Relaxed surfaces of La2SnO5 (Pnma)

Miller indices refer to the conventional cell with roughly a = 7.8 Å, b = 4.0 Å, c = 16.4 Å. A slab's termination, or an adsorbate's site, needn't be the most stable one. Unless it was free, the lattice is the bulk crystal's, which may come from another functional.

A (101) slab (16 La, 40 O and 8 Sn atoms), relaxed in r2SCAN:
64
Lattice="3.8962 0 0 0 18.1627 0 0 0 28.973" pbc="T T F"
O 2.922 5.691 7.409
O 0.974 8.125 7.671
Sn 0.974 6.199 7.833
O 0.974 10.985 7.862
La 2.922 9.625 8.161
O 0.974 17.083 8.961
O 2.922 2.288 9.242
Sn 0.974 12.347 9.339
O 2.922 11.756 9.51
O 0.974 14.288 9.549
La 2.922 15.993 9.615
O 0.974 5.626 9.7
La 0.974 1.089 9.767
O 2.922 8.828 10.358
La 2.922 4.165 10.571
O 2.922 18.041 11.176
O 0.974 3.035 11.271
O 0.974 11.926 11.318
La 0.974 7.542 11.369
La 2.922 10.751 11.944
O 2.922 15.396 11.982
O 2.922 6.345 12.051
La 0.974 14.053 12.597
O 0.974 9.38 12.897
Sn 2.922 17.186 13.038
O 2.922 12.722 13.202
La 0.974 2.398 13.503
O 2.922 3.979 13.571
O 0.974 16.72 13.595
O 2.922 0.864 13.913
Sn 2.922 5.961 14.085
O 0.974 6.649 14.059
O 2.922 8.224 14.914
Sn 0.974 8.912 14.888
O 0.974 14.008 15.06
O 0.974 10.893 15.402
O 2.922 16.316 15.378
La 2.922 12.474 15.47
O 0.974 2.151 15.771
Sn 0.974 15.849 15.935
O 2.922 5.492 16.076
La 2.922 0.82 16.376
O 0.974 8.528 16.922
La 0.974 4.122 17.029
O 0.974 17.64 16.991
La 2.922 7.331 17.604
O 2.922 2.946 17.655
O 2.922 11.838 17.702
O 0.974 14.995 17.797
La 0.974 10.708 18.402
O 0.974 6.044 18.615
La 2.922 13.784 19.206
O 2.922 9.246 19.273
O 2.922 0.585 19.424
La 0.974 17.043 19.358
O 0.974 3.116 19.463
Sn 2.922 2.526 19.634
O 0.974 12.585 19.731
O 2.922 15.952 20.012
La 0.974 5.248 20.812
O 2.922 3.887 21.111
Sn 2.922 8.674 21.14
O 2.922 6.748 21.302
O 0.974 9.182 21.564

A (101) slab (16 La, 40 O and 8 Sn atoms), relaxed in r2SCAN with the first 32 atoms held:
64
Lattice="3.8962 0 0 0 18.1627 0 0 0 30.5162" pbc="T T F"
O 2.922 8.223 12.127
Sn 0.974 8.888 12.089
O 0.974 13.998 12.195
O 0.974 10.903 12.544
La 2.922 12.445 12.547
O 2.922 16.299 12.6
Sn 0.974 15.845 13.089
O 0.974 2.199 13.297
O 2.922 5.495 13.424
La 2.922 0.828 13.838
O 0.974 8.632 14.143
O 0.974 17.59 14.201
La 0.974 4.233 14.397
O 2.922 11.994 14.815
O 0.974 14.911 14.931
La 2.922 7.46 14.99
La 0.974 10.703 15.526
O 2.922 3.252 15.585
O 0.974 6.169 15.701
La 2.922 13.929 16.12
O 2.922 0.572 16.315
O 2.922 9.531 16.373
La 0.974 17.335 16.678
O 0.974 12.668 17.092
O 2.922 15.964 17.219
Sn 2.922 2.318 17.428
O 0.974 1.864 17.916
La 0.974 5.718 17.97
O 2.922 7.259 17.972
O 2.922 4.165 18.321
Sn 2.922 9.274 18.427
O 0.974 9.94 18.389
O 2.922 8.621 7.905
O 0.974 12.002 8.291
La 0.974 7.508 8.715
La 2.922 10.741 8.813
O 2.922 15.657 9.316
O 2.922 6.191 9.473
La 0.974 13.904 9.547
O 0.974 9.378 10.111
O 2.922 12.763 10.25
Sn 2.922 17.064 10.639
O 2.922 0.906 10.923
La 0.974 2.551 10.961
O 2.922 3.826 11.182
O 0.974 16.945 11.175
Sn 2.922 6.01 11.449
O 0.974 6.614 11.495
O 2.922 11.548 19.022
Sn 0.974 12.152 19.067
O 2.922 1.218 19.342
O 0.974 14.337 19.334
La 2.922 15.612 19.555
O 0.974 17.257 19.593
Sn 0.974 1.098 19.877
O 0.974 5.4 20.266
O 2.922 8.785 20.405
La 2.922 4.259 20.969
O 0.974 11.971 21.043
O 0.974 2.506 21.2
La 0.974 7.422 21.704
La 2.922 10.655 21.801
O 2.922 6.161 22.225
O 0.974 9.541 22.611

A (013) slab (32 La, 80 O and 16 Sn atoms), relaxed in r2SCAN:
128
Lattice="7.7303 0 0 0 20.168 0 0 0 27.3968" pbc="T T F"
O 0.895 5.034 8.168
O 2.97 15.118 8.168
O 6.384 1.614 8.307
O 2.409 8.38 8.256
O 5.211 11.698 8.307
O 1.456 18.464 8.256
O 3.297 1.391 8.377
O 0.568 11.475 8.377
O 7.11 8.659 8.566
O 4.486 18.743 8.566
La 2.825 6.139 8.842
La 1.04 16.223 8.842
La 0.832 2.812 8.859
La 4.781 9.434 8.886
La 3.033 12.896 8.859
La 6.814 19.518 8.886
Sn 1.072 9.648 9.04
Sn 2.793 19.732 9.04
Sn 4.816 2.602 9.072
Sn 6.78 12.686 9.072
La 6.976 6.311 9.151
La 4.619 16.395 9.151
O 3.27 3.886 9.362
O 0.595 13.97 9.362
O 6.215 4.07 9.528
O 5.38 14.154 9.528
O 4.824 7.111 9.6
O 6.772 17.195 9.6
O 1.057 0.505 9.734
O 2.808 10.589 9.734
O 4.762 2.179 11.027
O 6.834 12.263 11.027
O 2.108 6.278 11.08
O 0.644 9.334 11.071
O 1.757 16.362 11.08
O 3.221 19.418 11.071
O 0.82 2.899 11.223
O 5.22 9.649 11.196
O 3.045 12.983 11.223
O 6.376 19.733 11.196
O 7.076 6.419 11.518
O 4.519 16.503 11.518
La 2.884 3.796 11.915
La 0.981 13.88 11.915
La 6.546 3.798 12.059
La 4.859 7.317 12.09
La 5.05 13.882 12.059
La 6.736 17.401 12.09
Sn 4.764 0.47 12.168
La 0.852 0.574 12.156
Sn 0.915 7.54 12.21
Sn 6.832 10.554 12.168
La 3.013 10.658 12.156
Sn 2.95 17.624 12.21
O 4.679 5.029 12.717
O 6.916 15.113 12.717
O 2.699 8.377 12.837
O 1.166 18.461 12.837
O 3.109 1.409 12.985
O 0.756 11.493 12.985
O 6.23 1.514 13.185
O 6.984 8.786 13.236
O 5.365 11.598 13.185
O 4.612 18.87 13.236
O 2.365 4.054 14.211
O 0.747 6.866 14.16
O 1.5 14.138 14.211
O 3.118 16.95 14.16
O 6.974 4.159 14.412
O 4.622 14.243 14.412
O 5.031 7.275 14.56
O 6.564 17.359 14.56
O 0.814 0.539 14.68
O 3.051 10.623 14.68
La 4.718 4.994 15.241
Sn 0.898 5.098 15.229
Sn 6.815 8.112 15.186
La 6.878 15.078 15.241
Sn 2.967 15.182 15.229
Sn 4.78 18.196 15.186
La 2.68 1.77 15.337
La 2.871 8.335 15.307
La 1.185 11.854 15.337
La 0.994 18.419 15.307
La 6.749 1.772 15.482
La 4.847 11.856 15.482
O 0.654 9.233 15.879
O 3.211 19.317 15.879
O 4.685 2.669 16.174
O 2.51 6.003 16.201
O 6.91 12.753 16.174
O 1.355 16.087 16.201
O 7.086 6.317 16.325
O 5.622 9.374 16.317
O 4.509 16.401 16.325
O 5.973 19.458 16.317
O 0.897 3.389 16.37
O 2.969 13.473 16.37
O 4.922 5.063 17.663
O 6.673 15.147 17.663
O 2.907 8.54 17.797
O 0.959 18.624 17.797
O 2.35 1.498 17.869
O 1.515 11.582 17.869
O 7.135 1.682 18.035
O 4.46 11.766 18.035
La 0.754 9.341 18.246
La 3.111 19.425 18.246
Sn 0.951 2.966 18.325
Sn 2.915 13.05 18.325
Sn 6.658 6.004 18.356
Sn 4.938 16.088 18.356
La 4.698 2.756 18.538
La 2.949 6.218 18.511
La 6.898 12.84 18.538
La 0.916 16.302 18.511
La 4.905 9.512 18.555
La 6.69 19.596 18.555
O 0.621 6.993 18.831
O 3.244 17.077 18.831
O 7.163 4.177 19.019
O 4.433 14.261 19.019
O 2.519 3.954 19.09
O 5.321 7.272 19.14
O 1.346 14.038 19.09
O 6.275 17.356 19.14
O 4.76 0.534 19.228
O 6.836 10.618 19.228

A (216) slab (48 La, 120 O and 24 Sn atoms), relaxed in r2SCAN:
192
Lattice="10.9762 0 0 -5.3565 23.2634 0 0 0 26.4204" pbc="T T F"
O 0.123 17.916 7.605
O 0.196 21.367 7.677
O 0.774 9.767 7.929
O -0.074 13.376 8.019
O 5.37 1.794 8.159
O 9.692 1.881 8.167
O 4.22 13.689 8.207
La -0.174 15.727 8.254
O 4.383 17.444 8.279
La 0.125 3.686 8.381
O -1.095 5.703 8.372
O 6.455 6.305 8.363
La 0.327 7.45 8.437
O 4.573 9.48 8.416
O 7.426 9.454 8.438
La 5.661 11.731 8.437
O 7.045 13.632 8.376
La 5.629 15.546 8.392
O 4.511 21.243 8.432
O 1.586 1.897 8.536
La 5.367 4.218 8.504
Sn 0.2 11.513 8.526
La 5.863 19.366 8.542
Sn 0.139 19.58 8.562
O -3.529 21.235 8.587
Sn 0.14 23.147 8.551
La -5.155 23.169 8.571
O 1.899 5.479 8.804
Sn 5.936 8.134 8.909
O -3.688 17.409 8.889
O -1.322 11.322 9.778
O 1.397 15.626 9.843
O -1.361 19.466 9.871
O 1.563 19.455 9.919
O -1.265 22.933 9.908
O 1.598 23.109 9.862
La 8.326 1.894 9.975
O 6.935 3.879 9.983
O -1.279 8.07 10.036
O 1.482 11.719 10.021
La 2.857 13.676 10.031
O -1.599 15.849 10.032
La 8.382 5.868 10.167
O 4.485 7.287 10.214
La 2.952 9.695 10.225
Sn 8.396 9.72 10.236
La -2.646 13.469 10.212
La 3.073 17.454 10.235
O 4.006 4.241 10.347
O 4.237 11.764 10.267
Sn -2.593 21.308 10.344
O 9.738 0.085 10.446
La 2.805 1.834 10.395
O 1.664 7.663 10.384
La 3.232 21.267 10.36
Sn 2.878 5.982 10.526
O 7.075 11.342 10.466
Sn -2.611 17.69 10.519
O 4.608 19.23 10.526
O 10.142 3.553 10.576
O 4.581 15.52 10.631
O 6.945 8.24 10.746
O -3.776 22.933 10.818
O -3.683 19.618 10.96
O 6.862 17.227 11.881
O 1.652 5.332 12.024
O 6.622 13.934 11.953
O 6.76 5.902 12.125
O 4.559 9.391 12.148
O -1.745 9.875 12.102
O -1.307 13.574 12.11
La 0.112 15.541 12.131
O -1.369 17.576 12.113
O -1.491 21.293 12.063
La 0.215 23.165 12.126
O 4.285 1.839 12.199
O 1.259 2.347 12.223
Sn 5.574 7.591 12.174
La 0 7.831 12.223
O 1.435 9.787 12.23
La 0.066 11.661 12.164
La 5.497 11.716 12.21
La 5.645 3.795 12.292
Sn 0.09 4.052 12.348
O -1.187 5.71 12.261
O 1.692 17.374 12.278
Sn 5.738 19.222 12.255
La 0.199 19.377 12.318
O 1.621 21.299 12.316
La 10.919 0.235 12.421
O 7.37 1.733 12.431
O 1.717 13.639 12.406
Sn 5.627 15.686 12.409
O 3.928 6.426 12.58
O 4.804 21.043 12.568
O 4.455 17.706 12.815
O 4.019 15.267 13.605
O 9.902 3.283 13.84
O 3.67 11.931 13.852
O 6.46 7.977 13.99
La 2.911 9.474 14
Sn 2.847 17.287 14.011
O -4.22 19.334 14.015
Sn 2.764 5.658 14.073
La 8.185 5.914 14.128
O 6.852 11.674 14.104
La -2.701 13.596 14.102
O 6.781 15.599 14.142
La 2.854 1.879 14.198
Sn 8.256 2.119 14.246
O 4.041 4 14.159
O 1.595 7.363 14.198
O -1.431 7.871 14.222
Sn 2.736 13.752 14.165
La 2.976 21.257 14.21
O -3.938 23.186 14.191
O 9.27 0.319 14.272
O 7.07 3.807 14.295
La 8.259 9.808 14.295
O -1.134 15.397 14.307
La -2.614 17.432 14.29
O -1.196 19.399 14.311
La -2.569 21.313 14.256
O -0.758 23.098 14.318
O 1.202 4.378 14.396
O -1.012 11.68 14.358
O 1.612 15.746 14.539
O 1.851 19.039 14.467
O 1.18 13.355 15.461
O 1.273 10.04 15.603
O 6.885 1.47 15.675
O 3.688 6.156 15.844
O 3.892 17.453 15.789
Sn -0.024 3.727 15.895
O 3.866 13.744 15.894
Sn 0.108 15.283 15.901
O 1.189 2.047 16.036
La 0.049 7.876 16.025
O 4.092 9.625 15.975
O 1.399 21.632 15.954
O -1.152 5.469 16.073
Sn 0.09 11.666 16.077
La 5.242 11.706 16.06
La 10.878 0.015 16.196
O 9.345 2.423 16.207
La 5.401 15.519 16.185
La 0.143 19.504 16.208
O 4.236 21.209 16.153
Sn 0.078 23.253 16.184
La 5.448 3.842 16.253
O 4.133 1.64 16.384
O 6.895 5.831 16.437
La 5.504 7.816 16.445
O -0.904 17.124 16.388
La 5.616 19.297 16.39
O -3.985 21.254 16.399
O -1.238 10.04 16.512
O -1.142 13.507 16.549
O 6.91 13.518 16.501
O 6.876 9.864 16.558
O -3.9 17.347 16.578
O -1.18 21.651 16.643
Sn 7.894 1.575 17.512
O 1.186 15.564 17.532
O 0.955 4.231 17.616
La 2.652 9.804 17.85
O 1.026 11.738 17.834
La 8.463 5.492 17.916
O 1.267 7.813 17.884
Sn 8.333 9.826 17.869
Sn -2.642 13.393 17.859
La 2.61 13.607 17.879
Sn -2.703 21.461 17.895
O 9.257 0.23 18.004
O 6.404 0.255 17.983
La 2.527 2.26 17.984
O 3.949 4.007 18.049
La 2.729 6.024 18.039
O 3.962 11.73 17.988
La 2.844 17.427 18.029
O 1.428 19.341 18.045
La 2.813 21.242 17.984
O 7.375 3.405 18.058
O 4.091 15.529 18.141
La -2.328 17.246 18.166
O 4.253 19.284 18.213
O 4.138 7.829 18.254
O 8.46 7.916 18.262
O -2.429 19.597 18.401
O -3.277 23.206 18.492
O 8.278 11.606 18.743
O -2.626 15.057 18.816

A (012) slab (24 La, 60 O and 12 Sn atoms), relaxed in r2SCAN with the first 42 atoms held:
96
Lattice="7.7303 0 0 0 18.1892 0 0 0 26.8435" pbc="T T F"
O 2.185 7.813 11.341
Sn 6.815 12.242 11.284
O 6.891 16.889 11.332
La 2.932 12.404 11.361
O 7.051 8.119 11.485
O 0.679 13.409 11.837
O 0.839 4.638 11.991
La 4.798 9.123 11.962
Sn 0.915 9.286 12.039
O 5.545 13.714 11.982
O 3.199 0.75 12.304
La 2.843 5.719 12.504
O 2.665 10.285 12.512
O 6.53 1.313 12.571
La 6.708 5.879 12.58
O 7.064 10.848 12.78
Sn 4.781 2.313 13.045
La 0.933 2.475 13.121
O 4.704 6.96 13.092
O 1.68 16.073 13.101
O 4.544 16.379 13.246
O 3.186 3.479 13.598
O 6.05 3.785 13.743
La 6.797 17.383 13.722
O 3.026 12.898 13.752
Sn 2.95 17.546 13.799
O 0.666 9.01 14.064
O 1.2 0.356 14.273
O 5.065 9.573 14.331
La 1.022 13.979 14.264
La 4.887 14.139 14.34
O 4.531 0.919 14.54
Sn 6.815 10.573 14.805
O 2.185 6.144 14.861
La 2.932 10.735 14.882
O 6.891 15.22 14.852
O 7.051 6.45 15.006
O 0.679 11.739 15.358
O 0.839 2.969 15.512
La 4.798 7.454 15.482
O 5.545 12.045 15.503
Sn 0.915 7.616 15.559
O 6.855 10.038 7.744
La 4.913 10.948 8.521
O 0.851 6.144 8.554
O 2.561 11.56 8.603
Sn 0.706 10.863 8.699
O 1.237 8.897 8.788
O 3.196 2.683 8.933
O 6.476 2.975 9.017
La 6.954 7.678 9.042
La 2.797 7.345 9.099
O 6.987 12.367 9.216
O 4.74 8.738 9.346
La 0.921 4.073 9.545
Sn 4.777 3.904 9.632
O 1.747 17.674 9.886
O 4.642 18.117 9.884
O 3.207 5.182 10.089
La 6.768 0.879 10.239
Sn 2.97 1.056 10.239
O 5.996 5.491 10.193
O 3.058 14.547 10.432
O 0.691 10.806 10.717
O 1.16 2.03 10.755
O 5.025 11.221 10.809
La 1.085 15.683 10.776
La 4.747 15.957 10.92
O 4.619 2.597 11.109
O 3.111 17.261 15.735
La 2.984 3.902 15.924
O 2.705 8.637 16.034
La 6.645 4.175 16.068
O 7.04 9.052 16.127
O 6.57 17.828 16.088
O 4.672 5.311 16.412
Sn 4.76 0.613 16.604
La 0.963 0.79 16.605
O 1.734 14.368 16.651
O 4.523 14.676 16.754
O 3.089 1.741 16.959
O 5.983 2.184 16.957
Sn 2.953 15.955 17.211
La 6.809 15.786 17.298
O 2.99 11.12 17.498
O 0.743 7.492 17.627
La 4.933 12.514 17.744
La 0.776 12.181 17.801
O 1.254 16.883 17.826
O 4.535 17.176 17.911
Sn 7.024 8.995 18.144
O 6.494 10.961 18.055
O 5.169 8.299 18.24
La 2.818 8.911 18.323
O 6.88 13.714 18.29
O 0.875 9.82 19.1
